Relaxed point defects in BaPbCl2F2 (P4mm)

Each is one defect in a periodic cell, named by the atoms that it adds and removes. Nearby atoms may have rearranged, and its site needn't be the most stable one. Unless it was free, the lattice is the bulk crystal's, which may come from another functional.

Cl in place of one Pb atom (Ba8Cl17F16Pb7, charge -2, atomic moments summing to 0.8 μB), relaxed in r2SCAN:
48
Lattice="0 8.5256 -7.2245 8.5256 0 -7.2245 -8.5256 0 -7.2245" pbc="T T T"
Cl -0.123 8.324 -17.677
Cl 4.33 8.459 -17.718
Cl 0.033 4.23 -17.636
Cl -4.246 8.51 -17.622
Cl 2.155 6.456 -15.629
Cl -2.121 6.383 -15.48
Ba 0.024 8.501 -14.452
Ba 4.279 8.507 -14.487
Ba -0.001 4.266 -14.413
Ba -4.265 8.524 -14.409
F -0.491 2.101 -13.162
F 2.161 4.754 -13.156
F -6.4 8.241 -13.014
F -2.156 4.3 -12.864
F -4.208 6.363 -12.89
F -0.034 6.42 -12.864
F 4.32 6.423 -12.886
F 2.167 8.442 -12.852
F -2.102 8.47 -12.891
F 6.366 8.468 -12.885
Pb -2.082 2.055 -11.502
Pb 2.203 6.349 -11.499
Pb -2.17 6.43 -11.503
Pb -6.426 6.497 -11.474
Pb 6.415 6.369 -11.429
Cl 1.733 2.522 -11.253
Cl 4.463 4.379 -10.451
Cl -4.265 4.225 -10.415
Cl -0.085 4.348 -10.425
Cl 0.04 8.523 -10.417
Cl 6.332 2.107 -8.408
Cl -6.393 2.13 -8.296
Cl -2.061 2.112 -8.31
Cl 2.153 6.319 -8.31
Cl -2.106 6.365 -8.304
Cl 2.163 2.1 -8.023
Ba 0.041 4.223 -7.215
Ba 4.286 4.241 -7.228
Ba -4.237 4.255 -7.214
Ba 0.009 8.495 -7.219
F -3.985 2.136 -5.788
F -2.078 4.258 -5.672
F 0.003 6.338 -5.673
F 0.011 2.109 -5.617
F 4.346 2.095 -5.628
F 2.154 4.25 -5.614
Pb 2.128 2.13 -4.289
Pb -2.238 2.161 -4.249

Ba in place of one F atom (Ba9Cl16F15Pb8, charge +1), relaxed in r2SCAN:
48
Lattice="0 8.5256 -7.2245 8.5256 0 -7.2245 -8.5256 0 -7.2245" pbc="T T T"
Cl 0.002 4.435 -17.704
Cl -2.008 6.45 -15.682
Cl 2.133 6.444 -15.737
Ba -4.226 4.445 -14.584
Ba -0.031 4.402 -14.371
Ba 4.302 4.399 -14.36
F 2.146 8.035 -13.203
F -0.39 2.249 -13.009
F -4.123 6.569 -12.993
F -2.194 4.485 -12.879
F 2.131 4.506 -12.888
F -0.063 6.532 -12.908
F 4.348 6.539 -12.915
Pb -2.209 2.249 -11.587
Ba -6.391 6.572 -11.626
Pb -2.064 6.567 -11.586
Pb 6.33 6.573 -11.582
Pb 2.135 6.532 -11.456
Pb 2.09 2.522 -11.279
Cl 4.168 0.273 -10.672
Cl 0.111 0.261 -10.623
Cl -4.394 0.201 -10.502
Cl 0.012 4.429 -10.527
Cl 4.254 4.396 -10.531
Cl -4.267 4.425 -10.439
Pb -6.387 2.947 -9.584
Cl -2.087 2.312 -8.505
Cl -2.242 6.46 -8.462
Cl 2.13 2.315 -8.424
Cl 6.37 2.309 -8.448
Cl 2.135 6.65 -8.159
Ba -3.911 0.074 -7.402
Ba 0.039 0.084 -7.424
Ba 4.233 0.078 -7.447
Ba 8.207 0.077 -7.41
Ba -0.043 4.449 -7.351
Cl -6.375 1.39 -6.676
F -0.244 2.291 -5.895
F 4.462 2.276 -5.899
F -3.791 2.241 -5.835
F 2.13 4.353 -5.827
F -0.135 6.588 -5.766
F -1.967 0.062 -5.7
F 6.249 0.079 -5.717
F -2.07 4.509 -5.647
Pb 2.113 1.99 -5.125
Pb -2.064 2.258 -4.326
Cl 0.137 0.178 -3.298

Ba in place of one F atom (Ba9Cl16F15Pb8, charge +3), loosely relaxed in r2SCAN:
48
Lattice="0 8.5256 -7.2245 8.5256 0 -7.2245 -8.5256 0 -7.2245" pbc="T T T"
Ba 2.109 8.523 -19.844
Cl -4.165 8.524 -17.917
Cl 0.053 8.515 -17.617
Cl 0.109 4.071 -17.542
Cl -1.982 6.247 -15.63
Cl 2.122 6.265 -15.349
Ba -3.851 8.522 -14.959
Ba -0.006 4.131 -14.318
Ba 4.253 4.132 -14.318
Ba -4.275 4.396 -14.314
F 0.053 1.818 -12.963
F -4.349 6.704 -12.957
F -2.138 8.525 -12.98
F 2.122 8.524 -12.978
F -0.043 6.38 -12.895
F 4.289 6.38 -12.894
F -2.141 4.263 -12.776
F 2.126 4.328 -12.739
Pb -2.103 2.036 -11.581
Pb -2.17 6.484 -11.585
Pb 2.124 6.514 -11.574
Pb 6.431 6.492 -11.589
Pb 2.134 2.828 -10.828
Pb -6.391 5.7 -10.831
Cl 4.173 0.011 -10.4
Cl -4.372 4.06 -10.326
Cl 0.095 4.455 -10.332
Cl 4.142 4.466 -10.312
Cl -1.979 2.276 -8.409
Cl 6.224 2.282 -8.414
Cl -2.305 6.249 -8.417
Cl -6.399 1.85 -8.173
Cl 2.115 6.678 -8.176
Cl 2.12 2.26 -8.124
Ba 0.014 -0.001 -7.271
Ba 4.227 0.001 -7.269
Ba -0.007 4.393 -7.097
F 6.379 0.002 -5.755
F -4.339 1.829 -5.732
F -0.04 2.146 -5.667
F 4.289 2.144 -5.667
F 0.038 6.707 -5.747
F -2.139 4.258 -5.552
F 2.121 4.195 -5.514
Pb -2.18 2.038 -4.368
Pb 2.123 2.01 -4.349
Cl -0.113 0 -3.474
Ba -0.437 0.005 -0.52

Ba in place of one F atom (Ba9Cl16F15Pb8, charge +2, atomic moments summing to 0.5 μB), loosely relaxed in r2SCAN:
48
Lattice="0 8.5256 -7.2245 8.5256 0 -7.2245 -8.5256 0 -7.2245" pbc="T T T"
Cl -4.199 8.463 -17.86
Cl 0.108 4.135 -17.598
Cl -0.096 8.519 -17.593
Cl -1.985 6.28 -15.57
Cl 2.123 6.321 -15.458
Ba -3.961 8.43 -14.869
Ba -0.002 8.503 -14.47
Ba 4.25 8.503 -14.471
Ba -0.005 4.158 -14.37
Ba -4.267 4.336 -14.391
F -0.031 1.875 -12.958
F -2.154 8.475 -12.976
F 6.397 8.465 -12.974
F -2.18 4.248 -12.889
F 2.125 4.373 -12.876
F -0.017 6.362 -12.863
F 4.278 6.36 -12.87
F -8.329 6.624 -12.94
F -4.473 6.64 -12.94
Ba 2.126 0.474 -12.327
Pb -2.101 2.059 -11.564
Pb -2.193 6.448 -11.58
Pb 6.425 6.439 -11.568
Pb 2.122 6.538 -11.545
Pb -6.418 5.819 -11.073
Pb 2.124 3.385 -10.639
Cl -0.086 8.461 -10.632
Cl 4.345 0.002 -10.359
Cl -4.397 4.127 -10.388
Cl -0.47 4.302 -10.398
Cl 4.716 4.321 -10.386
Cl -2.297 6.28 -8.37
Cl -2.083 2.168 -8.344
Cl 6.329 2.174 -8.337
Cl 2.12 6.525 -8.307
Cl -6.403 1.849 -8.126
Cl 2.119 2.165 -8.112
Ba -0.326 8.428 -7.637
Ba -4.275 4.16 -7.152
Ba -0.02 4.334 -7.169
F 2.123 0.001 -5.728
F -4.245 1.876 -5.744
F 0.018 2.134 -5.674
F 4.211 2.133 -5.679
F -2.105 4.25 -5.666
F 2.117 4.184 -5.581
Pb 2.127 2.029 -4.348
Pb -2.178 2.056 -4.348

Ba in place of one F atom (Ba9Cl16F15Pb8, charge +4, atomic moments summing to 0.8 μB), loosely relaxed in r2SCAN:
48
Lattice="0 8.5256 -7.2245 8.5256 0 -7.2245 -8.5256 0 -7.2245" pbc="T T T"
Cl 0.097 4.149 -17.579
Cl 0.187 8.505 -17.61
Cl -1.968 6.254 -15.63
Cl 2.128 6.238 -15.307
Ba 0.013 8.524 -14.461
Ba -0.008 4.102 -14.319
Ba 4.253 4.105 -14.292
Ba -4.271 4.423 -14.312
F 0.057 1.797 -12.966
F -4.347 6.73 -12.957
F 2.123 8.524 -12.956
F 6.394 8.512 -12.979
F -0.041 6.354 -12.882
F 4.315 6.355 -12.878
F -2.138 4.262 -12.76
F 2.114 4.226 -12.693
Ba -6.417 8.525 -12.709
Pb -2.108 2.039 -11.617
Pb -2.167 6.485 -11.624
Pb 2.124 6.503 -11.568
Pb 6.428 6.494 -11.596
Pb 2.108 2.788 -10.76
Pb -6.365 5.735 -10.768
Cl -4.178 0 -10.723
Cl -0.098 8.521 -10.73
Cl 4.019 0.045 -10.381
Cl 4.152 4.377 -10.352
Cl -4.378 4.08 -10.311
Cl 0.104 4.43 -10.313
Cl -1.949 2.283 -8.459
Cl -2.336 6.244 -8.474
Cl 6.206 2.273 -8.414
Cl -6.408 1.849 -8.222
Cl 2.125 6.675 -8.224
Cl 2.119 2.29 -8.082
Ba -3.831 0.009 -7.774
Ba -0.458 8.519 -7.786
Ba 4.231 0.002 -7.233
Ba -0.009 4.42 -7.066
F -2.15 0.015 -5.753
F 0.024 6.733 -5.756
F -4.32 1.8 -5.745
F -0.067 2.17 -5.652
F 4.288 2.169 -5.655
F -2.141 4.261 -5.522
F 2.132 4.287 -5.474
Pb -2.176 2.039 -4.375
Pb 2.123 2.023 -4.339

Ba in place of one Cl atom (Ba9Cl15F16Pb8, charge +1), loosely relaxed in r2SCAN:
48
Lattice="0 8.5256 -7.2245 8.5256 0 -7.2245 -8.5256 0 -7.2245" pbc="T T T"
Ba -0.612 7.907 -17.987
Cl -0.005 4.484 -17.716
Cl -4.042 8.521 -17.715
Cl 4.302 8.522 -17.624
Cl 1.965 6.679 -15.696
Cl -1.979 6.545 -15.478
Ba 0.04 4.287 -14.541
Ba 4.365 8.513 -14.285
F 2.102 4.553 -13.111
F -2.132 4.359 -12.983
F -4.16 6.388 -12.985
F -0.012 2.183 -12.906
F 4.204 6.308 -12.863
F -6.344 8.505 -12.901
F -1.915 0.23 -12.845
F -0.026 6.353 -12.818
F -8.29 6.603 -12.849
F -2.17 8.493 -12.816
Pb -2.166 2.477 -11.625
Pb -6.043 6.347 -11.625
Pb 2.04 6.222 -11.469
Pb -2.053 6.472 -11.396
Pb 1.811 1.81 -11.055
Pb 5.711 5.714 -11.056
Cl 3.776 3.774 -10.619
Cl -0.03 8.488 -10.511
Cl -4.189 4.332 -10.427
Cl 0.002 4.298 -10.399
Cl -1.848 1.964 -8.47
Cl -6.357 2.165 -8.441
Cl 6.389 2.169 -8.333
Cl -2.102 6.417 -8.263
Cl 2.17 6.383 -8.332
Cl 2.115 2.111 -8.1
Ba -8.443 0.081 -7.355
Ba 4.293 4.285 -7.403
Ba -4.235 0.037 -7.313
Ba -4.278 4.243 -7.265
Ba -0.012 4.356 -7.06
Ba 0.075 0.076 -6.874
F -3.973 2.099 -5.886
F 4.31 2.257 -5.676
F 2.261 4.303 -5.676
F -2.217 4.2 -5.633
F 2.244 0.04 -5.502
F 0.046 2.239 -5.499
Pb 2.187 2.175 -4.253
Pb -2.302 2.036 -4.245

Ba in place of one Cl atom (Ba9Cl15F16Pb8, charge +3), relaxed in r2SCAN:
48
Lattice="0 8.5256 -7.2245 8.5256 0 -7.2245 -8.5256 0 -7.2245" pbc="T T T"
F -0.002 6.568 -19.792
F -1.954 8.523 -19.795
F 1.962 8.519 -19.802
Cl -0.064 4.164 -17.679
Cl 4.352 8.472 -17.686
Cl -1.94 6.601 -15.778
Cl 1.911 6.577 -15.802
Ba -0.006 4.288 -14.476
Ba 4.23 8.509 -14.479
Ba 0.001 8.519 -14.107
F -2.182 4.317 -12.994
F 2.181 4.328 -12.997
F -4.177 6.348 -13.005
F 4.207 6.335 -12.997
F 0.015 6.335 -12.799
F -2.182 8.511 -12.797
F 0.008 1.955 -12.572
Pb -2.428 2.381 -11.663
Pb -6.094 6.139 -11.664
Pb 2.395 2.421 -11.641
Pb 6.133 6.1 -11.644
Pb 2.066 6.444 -11.371
Pb -2.074 6.459 -11.386
Ba 0.005 0 -10.666
Cl -4.351 0.033 -10.458
Cl -4.261 4.26 -10.477
Cl 0.066 4.346 -10.457
Cl 4.262 4.26 -10.473
Cl 0 8.522 -10.453
Cl -1.913 1.938 -8.576
Cl 1.943 1.918 -8.553
Cl -6.433 2.114 -8.255
Cl -2.087 6.407 -8.254
Cl 6.412 2.091 -8.229
Cl 2.118 6.431 -8.226
Ba -4.26 4.258 -7.392
Ba 4.263 4.253 -7.392
Ba -4.227 0.02 -7.256
Ba 0 8.523 -7.251
Ba 0.01 4.232 -7.25
F -4.205 2.184 -5.77
F 4.183 2.169 -5.777
F -2.177 4.185 -5.773
F 2.184 4.198 -5.769
F 2.184 0.001 -5.573
F -0.013 2.181 -5.575
Pb 2.081 2.064 -4.162
Pb -2.062 2.082 -4.147

Ba in place of one Cl atom (Ba9Cl15F16Pb8, charge -1), loosely relaxed in r2SCAN:
48
Lattice="0 8.5256 -7.2245 8.5256 0 -7.2245 -8.5256 0 -7.2245" pbc="T T T"
Ba -0.834 7.687 -18.077
Cl -0.039 4.496 -17.757
Cl -4.025 8.477 -17.759
Cl 4.615 8.423 -17.452
Cl 2.104 6.605 -15.576
Cl -1.997 6.525 -15.461
Ba 0.064 4.304 -14.633
Ba -4.251 4.269 -14.417
F 0.025 2.222 -13.215
F 2.081 4.56 -13.122
F -2.012 4.442 -13.038
F -4.082 6.509 -13.037
F -1.862 0.22 -12.899
F 0.006 6.37 -12.892
F -8.298 6.66 -12.899
F 4.196 6.249 -12.816
F 2.227 8.486 -12.743
Pb 1.972 6.259 -11.503
Pb -2.156 6.362 -11.491
Pb -1.568 2.483 -11.366
Pb -6.036 6.951 -11.368
Pb 5.498 5.502 -10.971
Pb 1.553 1.523 -10.921
Cl 3.593 3.593 -10.613
Cl -4.196 4.328 -10.457
Cl -0.03 8.49 -10.548
Cl -0.089 4.606 -10.227
Cl -6.34 2.183 -8.481
Cl 6.361 2.241 -8.388
Cl 2.244 6.357 -8.386
Cl -1.92 2.099 -8.349
Cl 2.066 2.066 -8.097
Cl -2.133 6.387 -8.13
Ba -4.219 0.063 -7.407
Ba -4.289 4.232 -7.302
Ba 4.417 0.002 -6.956
Ba 0 4.409 -6.95
Ba 0.096 0.099 -6.918
F -6.303 0.02 -5.996
F -3.974 2.078 -5.896
F -2.157 0.002 -5.666
F 4.18 2.199 -5.682
F 2.202 4.177 -5.678
F -2.278 4.189 -5.586
F -0.032 2.224 -5.511
Pb -2.27 1.969 -4.28
Pb 2.3 2.295 -4.282
Ba 0.066 0.064 -0.23

Ba in place of one Cl atom (Ba9Cl15F16Pb8, charge +2, atomic moments summing to 0.5 μB), loosely relaxed in r2SCAN:
48
Lattice="0 8.5256 -7.2245 8.5256 0 -7.2245 -8.5256 0 -7.2245" pbc="T T T"
Ba -0.412 8.103 -17.907
Cl -0.035 4.436 -17.706
Cl -4.091 8.492 -17.705
Cl 1.92 6.688 -15.728
Cl -1.979 6.545 -15.585
Ba 0.024 4.282 -14.506
F -2.138 4.346 -12.952
F 2.109 4.464 -13.014
F -4.172 6.384 -12.952
F 4.187 6.3 -12.939
F -0.011 2.102 -12.828
F -0.024 6.346 -12.814
F -6.426 8.509 -12.817
F -2.176 8.496 -12.813
F -1.945 0.11 -12.744
F -8.412 6.574 -12.746
Pb -2.252 2.447 -11.611
Pb -6.072 6.265 -11.613
Pb 2.001 6.278 -11.451
Pb 5.9 5.898 -11.407
Pb -2.066 6.458 -11.381
Pb 2.01 2.014 -11.281
Cl 4.109 4.107 -10.493
Cl -4.209 4.312 -10.451
Cl -0.034 8.488 -10.514
Cl 4.314 0.027 -10.421
Cl 0.032 4.31 -10.421
Cl -1.838 1.919 -8.497
Cl -6.401 2.122 -8.402
Cl 6.39 2.146 -8.29
Cl -2.132 6.388 -8.262
Cl 2.148 6.386 -8.286
Cl 2.118 2.113 -8.209
Ba -4.246 0.016 -7.28
Ba -4.32 4.204 -7.306
Ba 4.288 4.289 -7.348
Ba 4.322 0 -7.128
Ba 0.008 4.32 -7.129
Ba 0.063 0.057 -6.848
F -4.057 2.106 -5.794
F 4.286 2.228 -5.67
F -2.223 4.181 -5.713
F 2.233 4.277 -5.668
F 2.236 0.031 -5.516
F 0.036 2.231 -5.516
Pb -2.245 1.997 -4.226
Pb 2.147 2.137 -4.224
Ba 0.033 0.025 -0.094

Ba in place of one Cl atom (Ba9Cl15F16Pb8, charge +4, atomic moments summing to 0.9 μB), loosely relaxed in r2SCAN:
48
Lattice="0 8.5256 -7.2245 8.5256 0 -7.2245 -8.5256 0 -7.2245" pbc="T T T"
F 0.031 6.555 -19.756
F 1.972 8.492 -19.772
Ba 0.004 8.523 -17.87
Cl -0.107 4.153 -17.712
Cl -4.35 8.509 -17.722
Cl 4.346 8.524 -17.724
Cl -1.941 6.594 -15.78
Cl 1.911 6.58 -15.831
Ba -0.004 4.279 -14.475
Ba 4.234 8.502 -14.485
Ba 0.001 8.522 -14.125
F -2.173 4.296 -12.97
F 2.181 4.348 -12.99
F 4.189 6.336 -12.989
F -4.18 6.355 -12.984
F 0.032 6.342 -12.793
F 2.178 8.51 -12.791
F -1.968 0.024 -12.54
F -0.026 1.967 -12.531
Pb -2.43 2.377 -11.667
Pb -6.089 6.144 -11.669
Pb 2.408 2.427 -11.644
Pb 6.124 6.092 -11.644
Pb -2.063 6.468 -11.395
Pb 2.063 6.451 -11.373
Cl -4.261 4.259 -10.513
Cl 4.263 4.26 -10.467
Cl 0.111 4.364 -10.486
Cl 0.001 8.522 -10.462
Cl -1.911 1.939 -8.604
Cl 1.947 1.927 -8.552
Cl -6.431 2.111 -8.27
Cl -2.09 6.407 -8.266
Cl 6.408 2.085 -8.231
Cl 2.117 6.432 -8.225
Ba -4.262 4.258 -7.397
Ba 4.267 4.257 -7.391
Ba -4.23 0.019 -7.257
Ba 0.005 4.237 -7.248
F -4.185 2.183 -5.765
F 4.188 2.161 -5.756
F -2.178 4.166 -5.764
F 2.177 4.217 -5.745
F -2.175 0.002 -5.566
F -0.029 2.174 -5.569
Pb 2.063 2.057 -4.17
Pb -2.059 2.073 -4.148
Ba 0 0.001 -0.009

Pb in place of one F atom (Ba8Cl16F15Pb9, charge +1), loosely relaxed in r2SCAN:
48
Lattice="0 8.5256 -7.2245 8.5256 0 -7.2245 -8.5256 0 -7.2245" pbc="T T T"
Cl 0.089 4.192 -17.664
Cl -4.302 8.465 -17.727
Cl 0.006 8.448 -17.644
Cl 4.227 8.462 -17.649
Cl -2.053 6.335 -15.56
Cl 2.116 6.347 -15.547
Ba -4.156 8.411 -14.606
Ba -0.031 8.468 -14.479
Ba 4.265 8.472 -14.479
Ba -4.228 4.226 -14.427
Ba -0.007 4.199 -14.442
F -0.112 1.996 -12.944
F -2.155 4.2 -12.902
F 2.115 4.395 -12.916
F -4.279 6.364 -12.918
F -0.025 6.362 -12.851
F 4.269 6.361 -12.859
F 6.375 8.434 -12.918
F -2.143 8.45 -12.922
Pb 2.129 0.999 -12.042
Pb -2.167 2.055 -11.551
Pb -2.216 6.385 -11.556
Pb 6.399 6.377 -11.538
Pb 2.105 6.661 -11.532
Pb -6.437 6.099 -11.386
Pb 2.103 3.582 -10.617
Cl 0.011 8.465 -10.484
Cl -4.376 4.189 -10.444
Cl -0.588 4.209 -10.359
Cl 4.785 4.216 -10.374
Cl -2.168 2.039 -8.331
Cl 6.396 2.053 -8.335
Cl -2.23 6.344 -8.334
Cl 2.114 6.371 -8.264
Cl -6.405 2.006 -8.223
Cl 2.115 2.083 -8.191
Ba -0.138 8.42 -7.37
Ba -4.286 4.205 -7.218
Ba -0.069 4.226 -7.201
F 2.115 0.032 -5.721
F -4.179 1.99 -5.726
F 0.004 2.087 -5.672
F 4.222 2.088 -5.673
F -2.14 4.209 -5.677
F 2.112 4.191 -5.667
F 0.012 6.361 -5.669
Pb -2.123 2.045 -4.337
Pb 2.125 2.144 -4.273

Pb in place of one F atom (Ba8Cl16F15Pb9, charge +3), loosely relaxed in r2SCAN:
48
Lattice="0 8.5256 -7.2245 8.5256 0 -7.2245 -8.5256 0 -7.2245" pbc="T T T"
Cl -4.274 8.522 -17.948
Cl -0.006 4.062 -17.582
Cl 4.269 8.519 -17.541
Cl -2.003 6.298 -15.676
Cl 2.122 6.292 -15.443
Ba -3.924 8.522 -15.025
Ba 8.317 8.523 -14.586
Ba 4.226 4.144 -14.375
Ba -0.028 4.202 -14.384
Ba -4.294 4.385 -14.364
Ba 4.242 8.524 -14.408
F -4.362 6.776 -12.956
F -2.138 8.522 -12.98
F 4.233 6.345 -12.891
F -0.064 6.424 -12.886
F 6.38 8.522 -12.86
F -0.052 2.092 -12.828
F -2.168 4.311 -12.805
F 2.082 4.358 -12.789
Pb -5.868 8.522 -12.303
Pb -2.175 2.147 -11.588
Pb 6.335 6.381 -11.59
Pb -2.063 6.506 -11.532
Pb 2.124 6.523 -11.521
Pb 1.916 2.797 -10.993
Pb -6.631 5.737 -11
Cl 0.282 0.001 -10.509
Cl -4.429 4.161 -10.391
Cl 4.109 4.358 -10.384
Cl 0.003 4.462 -10.351
Cl -2.005 2.235 -8.449
Cl 6.286 2.192 -8.319
Cl -2.24 6.331 -8.319
Cl -6.402 1.937 -8.173
Cl 2.128 2.24 -8.216
Cl 2.12 6.584 -8.185
Ba 0.025 0.002 -7.319
Ba -0.029 4.326 -7.159
F 2.076 0 -5.718
F -4.344 1.749 -5.705
F -0.07 2.106 -5.665
F 4.234 2.175 -5.662
F -2.176 4.212 -5.588
F 2.078 4.165 -5.564
F -0.043 6.434 -5.591
Pb -2.082 2.034 -4.325
Pb 2.133 2.006 -4.293
Cl -0.134 0 -3.26

Pb in place of one F atom (Ba8Cl16F15Pb9, charge -1), loosely relaxed in r2SCAN:
48
Lattice="0 8.5256 -7.2245 8.5256 0 -7.2245 -8.5256 0 -7.2245" pbc="T T T"
Cl -4.376 8.492 -17.719
Cl -0.301 4.234 -17.614
Cl -2.135 6.388 -15.515
Cl 2.118 6.391 -15.447
Ba -4.222 8.521 -14.573
Ba -0.043 4.215 -14.457
Ba -4.255 4.292 -14.451
Ba -0.031 8.509 -14.486
Ba 4.26 8.513 -14.477
F 2.12 4.354 -13.051
F -2.113 8.501 -12.97
F 6.347 8.498 -12.962
F -0.181 2.111 -12.899
F -2.157 4.27 -12.942
F -4.178 6.412 -12.899
F 0.042 6.377 -12.905
F 4.183 6.379 -12.905
Pb 2.128 0.151 -11.801
Pb -2.165 6.406 -11.556
Pb -2.163 2.1 -11.542
Pb 2.124 6.428 -11.527
Pb 6.403 6.406 -11.539
Pb -6.396 5.797 -11.041
Pb 2.073 2.984 -10.941
Cl 0.082 8.525 -10.483
Cl -0.471 0 -10.403
Cl 4.694 0.012 -10.403
Cl -0.454 4.231 -10.353
Cl 4.617 4.23 -10.385
Cl -3.978 4.273 -10.38
Cl -6.4 2.16 -8.393
Cl 2.108 6.354 -8.367
Cl -2.14 2.1 -8.277
Cl 6.367 2.114 -8.274
Cl -2.154 6.41 -8.269
Cl 2.115 2.115 -8.194
Ba -4.239 4.216 -7.225
Ba -0.047 4.293 -7.213
F 2.115 4.147 -5.81
F 2.11 0.005 -5.693
F -4.079 2.095 -5.708
F 0.047 2.118 -5.695
F 4.179 2.125 -5.693
F -2.138 4.273 -5.704
F -0.116 6.418 -5.666
Pb -2.145 2.088 -4.309
Pb 2.099 2.109 -4.324
Ba -0.065 0.002 -0.108

Pb in place of one F atom (Ba8Cl16F15Pb9, charge +2, atomic moments summing to 0.5 μB), loosely relaxed in r2SCAN:
48
Lattice="0 8.5256 -7.2245 8.5256 0 -7.2245 -8.5256 0 -7.2245" pbc="T T T"
Cl -4.289 8.474 -17.764
Cl 0.08 8.497 -17.685
Cl 4.153 8.506 -17.668
Cl 0.097 4.184 -17.649
Cl -2.032 6.325 -15.579
Cl 2.114 6.335 -15.521
Ba -4.121 8.397 -14.692
Ba -0.033 8.488 -14.497
Ba 4.266 8.488 -14.488
Ba -4.22 4.249 -14.383
Ba 0 4.184 -14.418
F -0.059 1.963 -12.925
F -2.133 4.216 -12.857
F -4.282 6.426 -12.922
F -0.028 6.382 -12.87
F 4.268 6.375 -12.87
F -2.156 8.479 -12.93
F 6.386 8.477 -12.92
F 2.115 4.36 -12.84
Pb 2.129 0.858 -12.148
Pb -2.202 6.414 -11.571
Pb 6.394 6.411 -11.557
Pb 2.094 6.671 -11.558
Pb -2.148 2.058 -11.549
Pb -6.447 5.987 -11.261
Pb 2.117 3.434 -10.627
Cl -0.003 8.474 -10.529
Cl -4.396 4.185 -10.432
Cl -0.426 4.317 -10.35
Cl 4.662 4.297 -10.349
Cl -2.146 2.085 -8.352
Cl -2.26 6.333 -8.356
Cl 6.382 2.08 -8.349
Cl 2.114 6.315 -8.341
Cl -6.413 1.94 -8.174
Cl 2.115 2.131 -8.148
Ba -0.174 8.397 -7.447
Ba -4.295 4.186 -7.199
Ba -0.082 4.252 -7.163
F 2.113 -0.001 -5.721
F -4.235 1.953 -5.702
F -0.021 2.09 -5.657
F 4.25 2.09 -5.655
F 0.009 6.414 -5.68
F -2.166 4.208 -5.635
F 2.109 4.173 -5.63
Pb -2.132 2.05 -4.335
Pb 2.126 2.109 -4.268

Pb in place of one F atom (Ba8Cl16F15Pb9, charge +4, atomic moments summing to 0.8 μB), loosely relaxed in r2SCAN:
48
Lattice="0 8.5256 -7.2245 8.5256 0 -7.2245 -8.5256 0 -7.2245" pbc="T T T"
Cl 0.012 4.065 -17.617
Cl 4.336 8.508 -17.504
Cl -2.013 6.296 -15.75
Cl 2.108 6.295 -15.443
Ba 8.373 8.517 -14.556
Ba 0.013 8.524 -14.528
Ba 4.21 4.124 -14.356
Ba -0.033 4.211 -14.433
Ba -4.298 4.376 -14.41
Ba 4.253 8.515 -14.379
F -4.287 6.76 -12.971
F -2.143 8.513 -13.003
F 4.193 6.319 -12.869
F -0.04 6.408 -12.886
F 2.058 8.518 -12.926
F -2.175 4.341 -12.826
F 0.094 2.203 -12.702
F 2.015 4.254 -12.735
Pb -5.734 8.515 -12.343
Pb -2.314 2.198 -11.59
Pb 6.31 6.382 -11.632
Pb -2.1 6.529 -11.573
Pb 2.057 6.558 -11.511
Pb 1.668 2.802 -10.971
Pb -6.587 5.737 -11.029
Cl -4.296 0.006 -10.782
Cl 0.428 0.225 -10.56
Cl 4.016 4.095 -10.493
Cl -0.098 8.509 -10.487
Cl -4.408 4.166 -10.391
Cl -0.081 4.507 -10.282
Cl -1.989 2.247 -8.482
Cl 2.081 2.238 -8.252
Cl 6.325 2.168 -8.279
Cl -2.203 6.335 -8.269
Cl -6.383 1.933 -8.176
Cl 2.152 6.569 -8.185
Ba -3.934 0.006 -7.851
Ba -0.033 4.338 -7.085
F -4.301 1.733 -5.713
F -0.039 2.089 -5.654
F 4.195 2.191 -5.687
F 6.41 0.009 -5.617
F -2.189 4.187 -5.556
F 2.108 4.173 -5.564
F -0.019 6.465 -5.518
Pb -2.074 2.005 -4.313
Pb 2.077 2.002 -4.258

Pb in place of one Cl atom (Ba8Cl15F16Pb9, charge +1), loosely relaxed in r2SCAN:
48
Lattice="0 8.5256 -7.2245 8.5256 0 -7.2245 -8.5256 0 -7.2245" pbc="T T T"
Pb 1.725 6.763 -18.416
Cl -4.041 8.454 -17.734
Cl -0.006 4.23 -17.622
Cl -1.955 6.399 -15.595
Cl 2.074 6.446 -15.35
Ba -4.244 8.465 -14.543
Ba -0.005 4.143 -14.299
Ba 0.056 8.464 -14.249
F -4.033 6.408 -13.065
F 0.235 1.847 -12.873
F 2.224 4.202 -12.87
F 4.304 6.289 -12.867
F 6.663 8.266 -12.881
F -6.334 8.48 -12.923
F -2.2 4.269 -12.832
F 0.01 6.314 -12.791
F 2.205 8.495 -12.78
Pb 2.436 2.149 -11.519
Pb 6.336 6.059 -11.504
Pb 2.12 6.379 -11.519
Pb -2.29 6.487 -11.508
Pb -0.764 0.713 -11.047
Pb -2.813 2.835 -10.992
Cl -4.832 4.824 -10.567
Cl 0.035 4.083 -10.509
Cl 4.334 4.182 -10.467
Cl 4.295 0.011 -10.396
Cl 2.195 6.327 -8.45
Cl 2.104 1.952 -8.378
Cl -6.329 2.118 -8.363
Cl -2.134 6.327 -8.36
Cl 6.448 2.076 -8.266
Cl -2.034 2.021 -8.215
Ba 0.107 8.408 -7.44
Ba 0.047 4.236 -7.319
Ba 4.268 4.25 -7.275
Ba -4.266 4.259 -7.333
Ba 4.371 0 -7.068
F 2.106 4.027 -5.838
F -4.198 2.112 -5.719
F -2.124 4.179 -5.725
F 0.056 6.323 -5.715
F -2.162 0.009 -5.627
F -0.008 2.152 -5.628
F 4.251 2.198 -5.6
Pb 2.037 2.283 -4.29
Pb -2.072 2.055 -4.223
Cl -0.015 -0.001 -3.322
